Relaxed point defects in In2Ge2O7 (C2/m)

Each is one defect in a periodic cell, named by the atoms that it adds and removes. Nearby atoms may have rearranged, and its site needn't be the most stable one. Unless it was free, the lattice is the bulk crystal's, which may come from another functional.

O in place of one Ge atom (Ge11In12O43, charge +2), loosely relaxed in r2SCAN:
66
Lattice="2.1418 0 -9.6541 1.0709 -8.8242 -4.827 -10.0512 -4.4121 -0.0045" pbc="T T T"
O -2.063 -10.251 -13.46
O -5.389 -12.065 -13.353
O 0.415 -8.774 -13.292
O 1.884 -8.815 -12.825
Ge -2.404 -8.795 -12.511
O -3.902 -8.652 -11.63
Ge -5.677 -8.745 -11.512
Ge 0.665 -8.842 -11.425
O -1.255 -8.851 -11.107
O 1.757 -4.374 -10.915
O -2.518 -5.952 -10.764
O -5.979 -10.26 -10.658
O 0.757 -7.306 -10.604
O -6.002 -7.277 -10.534
In -1.192 -1.725 -9.75
In -4.609 -11.475 -9.686
In -4.462 -6.074 -9.696
In -1.235 -7.12 -9.556
In 2.104 -6.046 -9.604
In 2.078 -2.652 -9.545
O -6.608 -11.784 -8.655
O -3.196 -10.256 -8.652
O -3.239 -7.396 -8.589
O 0.096 -5.817 -8.582
O -6.463 -5.642 -8.531
O -3.835 -4.384 -8.517
O 0.085 -2.944 -8.547
O -0.696 -8.863 -8.414
O -7.472 -8.789 -8.349
O -6.779 -4.416 -7.757
Ge -3.569 -8.859 -7.623
Ge -0.144 -4.399 -7.56
O -5.138 -9.152 -6.904
Ge -0.035 -8.828 -6.769
Ge -3.42 -4.37 -6.813
Ge -6.908 -8.933 -6.671
O -5.938 -4.406 -6.553
O -1.648 -4.45 -6.647
O -2.528 -8.789 -6.189
O 0.982 -4.482 -6.171
O -0.329 -7.308 -5.898
O -3.799 -5.873 -5.937
O -3.764 -2.887 -5.897
O -7.017 -7.377 -5.829
O -0.3 -1.575 -5.825
O -7.074 -10.426 -5.661
In -2.279 -6.978 -4.968
In -5.477 -11.549 -4.918
In -5.661 -6.161 -4.882
In -8.966 -7.195 -4.776
In 1.044 -6.23 -4.701
In -2.301 -1.823 -4.734
O -4.211 -7.375 -3.843
O -7.641 -5.888 -3.808
O -0.868 -5.908 -3.76
O -0.829 -2.978 -3.753
O -5.376 -4.418 -3.693
O -8.488 -8.874 -3.482
Ge -7.879 -4.421 -2.857
O -2.939 -4.387 -2.766
Ge -1.201 -4.437 -2.819
Ge -4.567 -4.456 -2.078
O -9.394 -4.43 -1.986
O -6.771 -4.426 -1.451
O -4.661 -2.941 -1.142
O -1.407 -1.502 -1.03

O in place of one Ge atom (Ge11In12O43, charge +4, atomic moments summing to 1.7 μB), loosely relaxed in r2SCAN:
66
Lattice="2.1418 0 -9.6541 1.0709 -8.8242 -4.827 -10.0512 -4.4121 -0.0045" pbc="T T T"
O -1.973 -10.23 -13.46
O -5.387 -12.049 -13.377
O 0.608 -8.788 -13.155
O 1.946 -8.837 -12.829
Ge -2.381 -8.765 -12.563
O -3.918 -8.653 -11.768
Ge -5.662 -8.72 -11.562
Ge 0.505 -8.842 -11.264
O -1.333 -8.826 -11.072
O 1.586 -4.394 -10.896
O -6.004 -10.21 -10.688
O -2.538 -5.981 -10.719
O -6.011 -7.26 -10.583
O 0.771 -7.281 -10.604
In -4.61 -11.455 -9.78
In -1.168 -1.763 -9.804
In -4.495 -6.084 -9.658
In -7.919 -10.456 -9.6
In 2.097 -2.675 -9.581
In -1.264 -7.067 -9.462
O -6.51 -11.798 -8.701
O -3.25 -10.268 -8.639
O -3.25 -7.399 -8.555
O 0.138 -5.815 -8.562
O -3.861 -4.349 -8.559
O -6.452 -5.623 -8.542
O 0.102 -2.905 -8.541
O -0.686 -8.87 -8.432
O -7.458 -8.781 -8.363
O -6.748 -4.397 -7.776
Ge -3.585 -8.867 -7.603
Ge -0.13 -4.376 -7.573
Ge -3.415 -4.344 -6.864
O -5.131 -9.038 -6.82
Ge 0 -8.831 -6.795
Ge -6.913 -8.913 -6.681
O -1.656 -4.516 -6.705
O -5.918 -4.384 -6.583
O -2.504 -8.811 -6.18
O 0.97 -4.466 -6.167
O -3.812 -5.858 -6.016
O -0.304 -7.329 -5.9
O -3.758 -2.875 -5.926
O -7.054 -7.367 -5.838
O -0.318 -1.605 -5.834
O -7.07 -10.417 -5.682
In -2.278 -6.941 -5.112
In -5.622 -6.207 -4.963
In -5.481 -11.492 -4.898
In -8.963 -7.177 -4.773
In 1.041 -6.193 -4.743
In -2.373 -1.847 -4.673
O -4.117 -7.354 -3.879
O -0.936 -5.952 -3.783
O -7.561 -5.869 -3.848
O -5.153 -4.444 -3.76
O -0.884 -3.003 -3.778
O -8.608 -8.861 -3.467
Ge -1.227 -4.472 -2.863
Ge -7.864 -4.42 -2.901
O -3.012 -4.311 -2.668
Ge -4.713 -4.469 -1.986
O -9.362 -4.4 -2.033
O -6.685 -4.436 -1.539
O -4.695 -2.911 -1.141
O -1.366 -1.483 -1.027

O in place of one Ge atom (Ge11In12O43, charge +3, atomic moments summing to 0.8 μB), loosely relaxed in r2SCAN:
66
Lattice="2.1418 0 -9.6541 1.0709 -8.8242 -4.827 -10.0512 -4.4121 -0.0045" pbc="T T T"
O -1.982 -10.247 -13.482
O -5.396 -12.078 -13.373
O 0.567 -8.79 -13.171
O 1.902 -8.8 -12.796
Ge -2.387 -8.794 -12.56
O -3.907 -8.673 -11.738
Ge -5.658 -8.758 -11.532
Ge 0.509 -8.855 -11.254
O -1.33 -8.852 -11.073
O 1.71 -4.394 -10.894
O -2.528 -5.962 -10.762
O -5.975 -10.246 -10.65
O -5.983 -7.289 -10.559
O 0.75 -7.283 -10.599
In -4.619 -11.483 -9.691
In -4.48 -6.062 -9.69
In 2.121 -6.037 -9.578
In 2.112 -2.674 -9.592
In -1.275 -7.066 -9.49
O -6.587 -11.776 -8.657
O -3.222 -10.266 -8.618
O -3.249 -7.388 -8.566
O 0.107 -5.799 -8.568
O -6.454 -5.649 -8.536
O -3.848 -4.356 -8.531
O 0.095 -2.9 -8.542
O -0.704 -8.868 -8.43
O -7.487 -8.768 -8.333
O -6.763 -4.419 -7.768
Ge -3.573 -8.853 -7.605
Ge -0.134 -4.365 -7.561
O -5.135 -9.102 -6.878
Ge -0.011 -8.823 -6.793
Ge -3.424 -4.344 -6.835
Ge -6.902 -8.915 -6.667
O -1.656 -4.486 -6.678
O -5.941 -4.402 -6.574
O -2.523 -8.791 -6.162
O 0.965 -4.47 -6.155
O -3.814 -5.855 -5.978
O -0.319 -7.322 -5.896
O -3.767 -2.878 -5.896
O -7.025 -7.384 -5.8
O -0.314 -1.617 -5.825
O -7.063 -10.413 -5.664
In -2.276 -6.922 -5.059
In -5.471 -11.538 -4.94
In -5.646 -6.167 -4.902
In -8.997 -10.624 -4.732
In -8.962 -7.206 -4.743
In -2.355 -1.891 -4.643
O -4.13 -7.369 -3.862
O -0.887 -5.96 -3.75
O -7.632 -5.891 -3.815
O -5.373 -4.437 -3.713
O -0.837 -3.006 -3.738
O -8.546 -8.899 -3.465
Ge -7.855 -4.424 -2.874
Ge -1.208 -4.478 -2.815
O -2.944 -4.352 -2.757
Ge -4.581 -4.479 -2.095
O -9.383 -4.407 -2.024
O -6.769 -4.433 -1.458
O -4.679 -2.951 -1.18
O -1.379 -1.48 -1.023
In -3.321 -1.782 -0.175

O in place of one Ge atom (Ge11In12O43, charge +1, atomic moments summing to 0.9 μB), loosely relaxed in r2SCAN:
66
Lattice="2.1418 0 -9.6541 1.0709 -8.8242 -4.827 -10.0512 -4.4121 -0.0045" pbc="T T T"
O -5.485 -12.158 -13.648
O -2.072 -10.222 -13.486
O 0.378 -8.758 -13.281
O 1.856 -8.81 -12.827
Ge -2.387 -8.776 -12.514
O -3.883 -8.713 -11.624
Ge -5.651 -8.773 -11.516
Ge 0.662 -8.823 -11.411
O -1.24 -8.822 -11.105
O 1.714 -4.396 -10.885
O -5.983 -10.274 -10.659
O -2.515 -5.945 -10.712
O -5.995 -7.302 -10.57
O 0.771 -7.296 -10.575
In -4.574 -11.524 -9.712
In -4.488 -6.073 -9.68
In -1.196 -1.716 -9.726
In 2.119 -6.052 -9.568
In 2.059 -2.692 -9.564
In -1.235 -7.109 -9.529
O -6.548 -5.643 -8.695
O -6.582 -11.768 -8.631
O -3.197 -10.298 -8.604
O -3.253 -7.432 -8.623
O 0.084 -5.798 -8.556
O -3.921 -4.381 -8.489
O 0.057 -2.951 -8.533
O -0.724 -8.866 -8.412
O -7.425 -8.781 -8.351
O -6.886 -4.44 -8.052
Ge -3.539 -8.871 -7.619
Ge -0.26 -4.389 -7.528
O -5.089 -9.095 -6.844
Ge -0.045 -8.837 -6.772
Ge -6.854 -8.893 -6.68
O -1.784 -4.474 -6.682
Ge -3.651 -4.373 -6.735
O -2.477 -8.807 -6.198
O 0.911 -4.451 -6.169
O -5.591 -4.359 -6.236
O -3.739 -6.007 -5.982
O -0.32 -7.311 -5.91
O -3.659 -2.779 -5.91
O -7.016 -7.351 -5.838
O -0.278 -1.549 -5.8
O -7.058 -10.377 -5.688
In -2.251 -6.974 -4.968
In -5.492 -11.554 -4.908
In -5.632 -6.085 -4.919
In -8.943 -7.188 -4.776
In 1.047 -6.181 -4.76
In -2.273 -1.822 -4.722
O -4.215 -7.34 -3.815
O -7.623 -5.883 -3.815
O -0.835 -5.915 -3.756
O -0.802 -2.972 -3.723
O -5.402 -4.42 -3.566
O -8.478 -8.875 -3.482
Ge -7.844 -4.421 -2.857
O -2.917 -4.442 -2.776
Ge -1.176 -4.447 -2.819
O -9.417 -4.427 -2.084
Ge -4.521 -4.466 -2.034
O -6.824 -4.427 -1.398
O -4.641 -2.97 -1.085
O -1.406 -1.51 -1.026

O in place of one In atom (Ge12In11O43, charge +1, atomic moments summing to 1.7 μB), loosely relaxed in r2SCAN:
66
Lattice="2.1418 0 -9.6541 1.0709 -8.8242 -4.827 -10.0512 -4.4121 -0.0045" pbc="T T T"
O -1.929 -10.315 -13.551
O -6.11 -11.503 -13.187
O 0.302 -8.752 -13.195
Ge -2.399 -8.866 -12.617
O -4.148 -8.99 -12.506
Ge -5.655 -8.773 -11.645
Ge 0.857 -8.851 -11.528
O -1.608 -8.819 -11.038
O 1.606 -4.398 -10.837
O -5.969 -10.222 -10.698
O -5.843 -7.315 -10.656
O -2.505 -5.876 -10.721
O 0.701 -7.372 -10.585
In -4.596 -11.513 -9.703
In -7.856 -7.123 -9.669
In -4.538 -5.984 -9.67
In -1.023 -1.644 -9.681
In -1.255 -7.138 -9.619
In 2.107 -6.099 -9.604
O -6.621 -5.615 -8.794
O -6.48 -11.744 -8.681
O -3.31 -10.247 -8.626
O -3.391 -7.372 -8.578
O 0.118 -5.825 -8.604
O 0.25 -2.909 -8.587
O -4.029 -4.267 -8.476
O -7.343 -8.798 -8.424
O -1.003 -8.822 -8.364
Ge -3.615 -8.84 -7.599
Ge -7.062 -4.418 -7.599
Ge -0.057 -4.372 -7.623
O 1.516 -8.563 -7.454
Ge -0.106 -8.724 -6.839
Ge -3.38 -4.324 -6.823
O -1.609 -4.287 -6.827
O -5.18 -9.131 -6.719
Ge -7.043 -8.81 -6.684
O -8.519 -4.762 -6.747
O -5.898 -4.325 -6.294
O 1.103 -4.341 -6.258
O -2.606 -8.793 -6.14
O -0.547 -7.225 -5.984
O -6.875 -10.465 -5.932
O -3.675 -5.824 -5.911
O -3.752 -2.845 -5.925
O -6.986 -7.26 -5.843
O -0.514 -1.537 -5.838
In -5.17 -11.512 -5.176
In -5.618 -6.058 -4.864
In 1.027 -2.623 -4.864
In -2.332 -7.038 -4.776
In -2.398 -1.713 -4.805
O 0.776 -6.579 -4.296
O -4.27 -7.366 -3.853
O -1.024 -3 -3.857
O -7.613 -5.841 -3.794
O -5.174 -4.416 -3.567
O -0.432 -6.312 -3.523
O -8.957 -8.585 -3.327
O -2.531 -5.114 -2.942
Ge -0.771 -4.472 -2.928
Ge -7.896 -4.356 -2.888
Ge -4.081 -4.599 -2.183
O -7.052 -4.346 -1.34
O -4.253 -3.094 -1.212
O -1.263 -1.375 -1.039

O in place of one In atom (Ge12In11O43, charge -1), loosely relaxed in r2SCAN:
66
Lattice="2.1418 0 -9.6541 1.0709 -8.8242 -4.827 -10.0512 -4.4121 -0.0045" pbc="T T T"
In -3.542 -11.587 -14.369
O -5.328 -11.738 -13.356
O -2.123 -10.328 -13.421
O 0.277 -8.904 -13.193
Ge -2.47 -8.846 -12.538
O -4.215 -8.772 -12.384
Ge -5.813 -8.853 -11.649
Ge 1.066 -8.895 -11.63
O -1.674 -8.866 -10.963
O -2.534 -5.828 -10.769
O 1.83 -4.431 -10.848
O -5.941 -10.308 -10.656
O 0.732 -7.51 -10.573
O -5.937 -7.376 -10.65
In -4.555 -11.566 -9.685
In -1.228 -7.15 -9.735
In 2.133 -6.182 -9.678
In -4.556 -6.126 -9.68
In 2.126 -2.684 -9.66
In -1.247 -1.745 -9.703
O -3.191 -10.347 -8.679
O -3.118 -7.306 -8.7
O 0.143 -5.924 -8.68
O -6.509 -11.752 -8.593
O -6.537 -5.895 -8.581
O 0.136 -2.954 -8.611
O -3.991 -4.507 -8.402
O -1.144 -8.873 -8.27
O -7.746 -8.803 -8.291
Ge -3.262 -8.824 -7.778
O 1.436 -8.876 -7.653
O -5.071 -8.704 -7.676
Ge -0.025 -4.473 -7.723
Ge -6.743 -4.375 -7.669
Ge -6.622 -8.606 -6.951
O -8.321 -4.395 -6.908
O -1.563 -4.349 -6.896
Ge -0.103 -8.743 -6.801
Ge -3.332 -4.471 -6.772
O -5.806 -4.458 -6.154
O -2.813 -8.877 -6.077
O 0.895 -4.619 -6.077
O -0.461 -7.264 -5.987
O -8.498 -10.26 -5.889
O -6.933 -10.081 -5.931
O -7.005 -7.29 -5.856
O -3.629 -5.956 -5.876
O -3.663 -2.958 -5.915
O -0.297 -1.572 -5.896
In -2.296 -1.751 -4.871
In -2.204 -7.147 -4.826
In -5.567 -6.102 -4.786
In -8.981 -7.115 -4.694
O -4.238 -7.399 -3.809
O -7.537 -5.872 -3.772
O -0.938 -2.905 -3.825
O -5.184 -4.394 -3.523
O -9.023 -8.754 -3.379
O -1.415 -5.945 -3.401
Ge -7.932 -4.406 -2.859
Ge -1.086 -4.368 -2.813
O -2.687 -3.814 -2.078
Ge -4.356 -4.306 -1.967
O -7.243 -4.418 -1.248
O -4.911 -2.903 -1.023
O -1.345 -1.371 -0.965

O in place of one In atom (Ge12In11O43, charge -3), loosely relaxed in r2SCAN:
66
Lattice="2.1418 0 -9.6541 1.0709 -8.8242 -4.827 -10.0512 -4.4121 -0.0045" pbc="T T T"
O -6.43 -11.942 -13.674
O -2.062 -10.295 -13.422
O 0.361 -8.839 -13.234
O -5.049 -11.557 -13.089
Ge -2.444 -8.807 -12.555
O -4.184 -8.701 -12.382
Ge -5.805 -8.821 -11.694
Ge 1.016 -8.903 -11.608
O -1.68 -8.82 -10.968
O 1.799 -4.398 -10.906
O -2.481 -5.832 -10.77
O -5.945 -10.267 -10.686
O -5.933 -7.353 -10.683
O 0.755 -7.476 -10.587
In -4.587 -11.571 -9.718
In -1.222 -7.153 -9.665
In -4.562 -6.098 -9.665
In 2.114 -6.123 -9.664
In 2.143 -2.692 -9.658
In -1.192 -1.689 -9.716
O -6.514 -11.833 -8.747
O -3.326 -10.242 -8.673
O -3.157 -7.314 -8.686
O -6.528 -5.808 -8.657
O 0.103 -5.825 -8.703
O 0.123 -2.961 -8.683
O -3.93 -4.426 -8.458
O -7.612 -8.828 -8.429
O -1.039 -8.868 -8.333
Ge -3.571 -8.764 -7.715
Ge -6.916 -4.388 -7.665
O 1.485 -8.78 -7.615
Ge -0.023 -4.408 -7.642
O -5.253 -8.388 -7.478
Ge -6.895 -8.834 -6.787
Ge -0.083 -8.699 -6.826
Ge -3.353 -4.411 -6.797
O -1.585 -4.335 -6.83
O -8.37 -4.793 -6.73
O 1.087 -4.325 -6.29
O -6.692 -10.437 -6.175
O -5.851 -4.451 -6.215
O -2.812 -8.855 -6.121
O -0.505 -7.19 -6.106
O -3.652 -5.893 -5.89
O -3.701 -2.919 -5.887
O -0.479 -1.567 -5.936
O -6.953 -7.412 -5.716
In -5.585 -11.515 -4.872
In -2.194 -7.103 -4.891
In 1.066 -2.73 -4.873
In -5.593 -6.121 -4.832
In -2.347 -1.721 -4.8
O -0.869 -2.859 -3.853
O -4.196 -7.36 -3.825
O -7.577 -5.905 -3.78
O -5.228 -4.411 -3.532
O -9.007 -8.781 -3.432
O -1.347 -5.968 -3.449
Ge -7.892 -4.414 -2.885
Ge -0.991 -4.371 -2.918
O -2.681 -3.814 -2.372
Ge -4.298 -4.341 -2.021
O -7.17 -4.439 -1.282
O -4.761 -2.93 -1.042
O -1.311 -1.323 -0.975

O in place of one In atom (Ge12In11O43, charge -5), loosely relaxed in r2SCAN:
66
Lattice="2.1418 0 -9.6541 1.0709 -8.8242 -4.827 -10.0512 -4.4121 -0.0045" pbc="T T T"
O -2.121 -10.235 -13.421
O -5.163 -11.598 -13.27
O 0.271 -8.809 -13.127
Ge -2.384 -8.748 -12.497
O -4.11 -8.622 -12.181
Ge 1.122 -8.767 -11.583
Ge -5.764 -8.73 -11.612
O -1.618 -8.799 -10.908
O 1.682 -4.302 -10.86
O -2.501 -5.877 -10.758
O -5.986 -7.226 -10.692
O -5.949 -10.145 -10.579
O 0.763 -7.375 -10.525
In -4.608 -11.542 -9.738
In -1.259 -1.666 -9.66
In -4.542 -6.118 -9.595
In 2.095 -5.987 -9.599
In 2.089 -2.498 -9.615
O 2.078 -0.287 -9.627
In -1.162 -7.141 -9.549
O -6.601 -11.833 -8.771
O 0.069 -5.679 -8.678
O -3.25 -10.322 -8.61
O -3.049 -7.217 -8.612
O -3.891 -4.4 -8.5
O 0.1 -2.834 -8.548
O -7.569 -8.689 -8.394
O -6.301 -6.009 -8.329
O -1.142 -8.862 -8.167
Ge -6.917 -4.334 -8.064
Ge -3.234 -8.773 -7.721
O -5.016 -8.469 -7.741
O 1.41 -8.85 -7.604
Ge -0.152 -4.311 -7.555
Ge -6.555 -8.778 -6.931
O -8.245 -4.339 -6.861
Ge -3.571 -4.326 -6.765
O -1.75 -4.216 -6.844
Ge 0.036 -8.81 -6.455
O -6.538 -10.384 -6.289
O -5.705 -4.371 -6.313
O 0.954 -4.339 -6.223
O -0.614 -7.223 -6.136
O -2.957 -8.801 -5.973
O -3.713 -2.775 -5.897
O -3.628 -5.831 -5.816
O -0.289 -1.398 -5.808
O -6.822 -7.512 -5.712
In -5.641 -11.519 -4.854
In -8.947 -7.216 -4.874
In -5.598 -6.035 -4.911
In -2.206 -7.051 -4.814
In -2.29 -1.693 -4.735
O -0.886 -3.002 -3.959
O -7.608 -5.882 -3.875
O -4.212 -7.27 -3.754
O -5.392 -4.383 -3.496
O -8.946 -8.74 -3.351
O -1.025 -6.091 -3.437
Ge -7.949 -4.426 -2.901
Ge -0.984 -4.437 -2.907
O -2.795 -4.173 -2.715
Ge -4.371 -4.396 -2.033
O -7.199 -4.459 -1.303
O -1.661 -1.653 -1.298
O -4.723 -2.986 -1.014

O in place of one In atom (Ge12In11O43, charge +2, atomic moments summing to 2.6 μB), loosely relaxed in r2SCAN:
66
Lattice="2.1418 0 -9.6541 1.0709 -8.8242 -4.827 -10.0512 -4.4121 -0.0045" pbc="T T T"
O -1.873 -10.319 -13.575
O -6.064 -11.597 -13.306
O 0.323 -8.717 -13.221
Ge -2.427 -8.91 -12.619
O -4.165 -9.11 -12.502
Ge -5.664 -8.828 -11.647
Ge 0.811 -8.851 -11.532
O -1.598 -8.832 -11.063
O -6.029 -10.299 -10.752
O -2.488 -5.891 -10.774
O 1.532 -4.406 -10.827
O -5.824 -7.387 -10.625
O 0.667 -7.361 -10.604
In -4.617 -11.514 -9.693
In -7.84 -7.161 -9.662
In -4.511 -6.015 -9.704
In -0.971 -1.648 -9.673
In -1.256 -7.138 -9.616
In 2.079 -6.131 -9.594
O -6.607 -5.649 -8.794
O -6.483 -11.747 -8.665
O -3.348 -10.203 -8.629
O -3.262 -7.319 -8.621
O 0.093 -5.817 -8.606
O -4.006 -4.324 -8.455
O 0.286 -2.896 -8.543
O -0.912 -8.892 -8.424
O -7.35 -8.837 -8.432
Ge -3.569 -8.759 -7.64
Ge -0.056 -4.378 -7.605
Ge -7.061 -4.533 -7.541
O 1.528 -8.253 -7.248
Ge -0.097 -8.747 -6.872
O -5.147 -8.665 -6.805
Ge -3.37 -4.354 -6.797
O -1.597 -4.268 -6.774
Ge -7.042 -8.742 -6.7
O -8.547 -4.684 -6.717
O -5.901 -4.359 -6.262
O -2.563 -8.761 -6.15
O 1.114 -4.416 -6.242
O -0.865 -7.28 -6.149
O -6.563 -10.253 -5.85
O -7.107 -7.148 -5.906
O -3.706 -5.841 -5.891
O -3.785 -2.855 -5.935
O -0.534 -1.565 -5.885
In 0.982 -2.647 -4.876
In -5.685 -6.068 -4.845
In -2.415 -1.738 -4.842
In -2.426 -6.965 -4.649
O 0.822 -6.611 -4.271
O -4.364 -7.392 -3.84
O -1.034 -2.999 -3.847
O -7.72 -5.83 -3.736
O -5.159 -4.419 -3.581
O -0.32 -6.411 -3.474
O -8.976 -8.625 -3.324
O -2.503 -5.185 -3.026
Ge -0.775 -4.464 -2.916
Ge -7.955 -4.325 -2.847
Ge -4.057 -4.618 -2.214
O -7.056 -4.359 -1.325
O -4.18 -3.117 -1.224
O -1.215 -1.359 -1.028
In -6.171 -2.78 -0.295

O in place of one In atom (Ge12In11O43, charge -2, atomic moments summing to 0.8 μB), loosely relaxed in r2SCAN:
66
Lattice="2.1418 0 -9.6541 1.0709 -8.8242 -4.827 -10.0512 -4.4121 -0.0045" pbc="T T T"
O -2.001 -10.343 -13.402
O -5.375 -11.772 -13.323
O 0.294 -8.828 -13.197
Ge -2.393 -8.838 -12.557
O -4.157 -8.847 -12.501
O -7.292 -13.154 -11.652
Ge -5.706 -8.827 -11.676
Ge 1.004 -8.815 -11.601
O -1.703 -8.84 -10.944
O 1.613 -4.416 -10.897
O -5.944 -10.305 -10.74
O -2.535 -5.869 -10.732
O -5.865 -7.401 -10.623
O 0.668 -7.4 -10.599
In 2.082 -6.121 -9.678
In 2.127 -2.753 -9.695
In -1.138 -1.676 -9.672
In -4.618 -11.533 -9.623
In -1.245 -7.157 -9.61
In -4.546 -6.089 -9.631
O -6.562 -11.798 -8.702
O -6.611 -5.812 -8.696
O 0.082 -5.813 -8.668
O -3.36 -10.219 -8.605
O -3.145 -7.281 -8.61
O 0.181 -2.934 -8.625
O -7.551 -8.858 -8.442
O -1.016 -8.913 -8.36
O -4.124 -4.372 -8.358
Ge -3.588 -8.738 -7.657
Ge -6.815 -4.508 -7.563
Ge -0.027 -4.399 -7.62
O 1.53 -8.858 -7.543
O -5.245 -8.268 -7.397
Ge -0.077 -8.747 -6.852
O -1.627 -4.229 -6.898
Ge -6.898 -8.774 -6.777
Ge -3.38 -4.377 -6.742
O 1.099 -4.337 -6.274
O -0.526 -7.231 -6.171
O -2.807 -8.857 -6.08
O -5.806 -4.451 -6.137
O -6.61 -10.307 -6.024
O -0.362 -1.481 -5.892
O -7.02 -7.251 -5.83
O -3.625 -5.859 -5.824
O -3.746 -2.886 -5.842
In -5.461 -11.515 -4.914
In -2.158 -7.084 -4.874
In -5.589 -6.156 -4.778
In 1.066 -2.737 -4.835
In -2.322 -1.738 -4.82
O -8.672 -11.573 -4.395
O -0.897 -2.946 -3.909
O -4.179 -7.354 -3.783
O -7.565 -5.937 -3.738
O -0.935 -6.107 -3.57
O -5.424 -4.409 -3.44
O -8.983 -8.703 -3.342
Ge -0.936 -4.477 -2.981
Ge -7.842 -4.422 -2.869
O -2.778 -4.275 -2.836
Ge -4.305 -4.433 -2.051
O -7.168 -4.41 -1.231
O -4.595 -3.016 -1.021
O -1.332 -1.385 -1.016

O in place of one In atom (Ge12In11O43, charge -4, atomic moments summing to 0.9 μB), loosely relaxed in r2SCAN:
66
Lattice="2.1418 0 -9.6541 1.0709 -8.8242 -4.827 -10.0512 -4.4121 -0.0045" pbc="T T T"
O -2.104 -10.254 -13.411
O -5.132 -11.525 -13.195
O 0.281 -8.824 -13.14
Ge -2.396 -8.767 -12.504
O -4.129 -8.616 -12.242
O -7.199 -13.109 -11.641
Ge 1.103 -8.77 -11.583
Ge -5.761 -8.746 -11.623
O -1.64 -8.811 -10.911
O 1.629 -4.338 -10.851
O -2.512 -5.862 -10.777
O -5.991 -7.259 -10.67
O -5.951 -10.158 -10.591
O 0.73 -7.362 -10.557
In -4.616 -11.54 -9.733
In -1.254 -1.669 -9.657
In -1.176 -7.113 -9.608
In -4.548 -6.119 -9.625
In 2.089 -6.016 -9.605
O -7.921 -4.561 -9.586
In 2.063 -2.561 -9.627
O -6.602 -11.831 -8.765
O -3.279 -10.267 -8.629
O -3.043 -7.223 -8.643
O 0.09 -5.752 -8.611
O 0.101 -2.869 -8.569
O -3.944 -4.427 -8.476
O -7.574 -8.715 -8.397
O -6.426 -5.917 -8.449
O -1.097 -8.848 -8.193
Ge -6.868 -4.241 -7.904
Ge -3.326 -8.739 -7.723
O -5.062 -8.309 -7.687
Ge -0.113 -4.333 -7.554
Ge -6.598 -8.762 -6.911
O -1.723 -4.275 -6.86
Ge -3.52 -4.359 -6.767
Ge 0 -8.866 -6.649
O -6.467 -10.364 -6.292
O -5.747 -4.401 -6.304
O 0.971 -4.329 -6.208
O -2.896 -8.8 -6.012
O -0.461 -7.338 -5.966
O -3.717 -2.829 -5.873
O -3.635 -5.858 -5.822
O -0.304 -1.404 -5.824
O -6.866 -7.461 -5.742
In -8.961 -7.194 -4.855
In -5.594 -6.069 -4.878
In -5.646 -11.517 -4.834
In -2.198 -7.066 -4.801
In -2.304 -1.698 -4.76
O -7.575 -5.904 -3.855
O -0.897 -2.964 -3.934
O -4.196 -7.295 -3.759
O -1.012 -6.069 -3.48
O -5.416 -4.373 -3.495
O -8.982 -8.716 -3.331
Ge -7.898 -4.435 -2.905
Ge -0.988 -4.429 -2.918
O -2.809 -4.17 -2.759
O 0.391 -0.111 -2.809
Ge -4.372 -4.378 -2.044
O -7.183 -4.45 -1.292
O -1.594 -1.666 -1.265
O -4.718 -2.984 -1.006

Ge in place of one O atom (Ge13In12O41, charge +2), loosely relaxed in r2SCAN:
66
Lattice="2.1418 0 -9.6541 1.0709 -8.8242 -4.827 -10.0512 -4.4121 -0.0045" pbc="T T T"
O -2.107 -10.232 -13.483
O -0.011 -8.741 -13.116
Ge -2.13 -8.65 -12.613
Ge -4.077 -10.793 -12.311
O -3.934 -8.913 -12.077
Ge 0.879 -8.918 -11.558
Ge -5.831 -8.668 -11.614
O -1.501 -8.772 -10.963
O 2.126 -4.415 -11.04
O -5.679 -10.302 -10.876
O -5.917 -7.184 -10.715
O -2.659 -5.982 -10.672
O 0.813 -7.433 -10.604
In -1.274 -7.139 -9.6
In 2.041 -6.073 -9.637
In -4.578 -5.981 -9.611
In -1.133 -1.673 -9.637
In -4.688 -11.582 -9.46
In -7.862 -7.027 -9.535
O -6.508 -5.669 -8.655
O -6.638 -11.735 -8.609
O -3.242 -10.287 -8.65
O -3.4 -7.432 -8.553
O 0.088 -5.857 -8.62
O -3.917 -4.235 -8.586
O 0.16 -2.992 -8.617
O -7.398 -8.837 -8.423
O -0.794 -8.83 -8.379
Ge -7.166 -4.183 -7.812
Ge -3.643 -8.895 -7.596
Ge -0.129 -4.416 -7.621
O 1.428 -0.612 -7.19
O -5.2 -9.393 -6.856
Ge -3.39 -4.337 -6.922
O -8.412 -13.172 -6.818
Ge -0.127 -8.806 -6.755
Ge -7.011 -8.966 -6.686
O -1.64 -4.34 -6.731
O -6.145 -4.22 -6.255
O -2.596 -8.816 -6.163
O 0.994 -4.485 -6.242
O -3.852 -2.741 -6.131
O -3.784 -5.802 -6.031
O -0.419 -7.281 -5.902
O -7.002 -7.417 -5.84
O -0.519 -1.607 -5.846
O -7.185 -10.491 -5.716
In -5.338 -11.342 -5.344
In -2.343 -6.995 -4.952
In -5.724 -6 -5.034
In 1.012 -2.732 -4.904
In -2.371 -1.7 -4.781
In -9.01 -10.786 -4.627
O -4.282 -7.189 -3.914
O -7.709 -5.793 -3.918
O -0.92 -5.894 -3.799
O -1.018 -2.978 -3.737
O -8.58 -8.822 -3.609
O -5.006 -4.455 -3.647
Ge -7.982 -4.419 -2.853
Ge -1.146 -4.455 -2.799
O -2.643 -4.768 -1.953
Ge -4.396 -4.549 -1.981
O -6.81 -4.365 -1.52
O -4.489 -2.946 -1.186
O -1.384 -1.462 -0.966
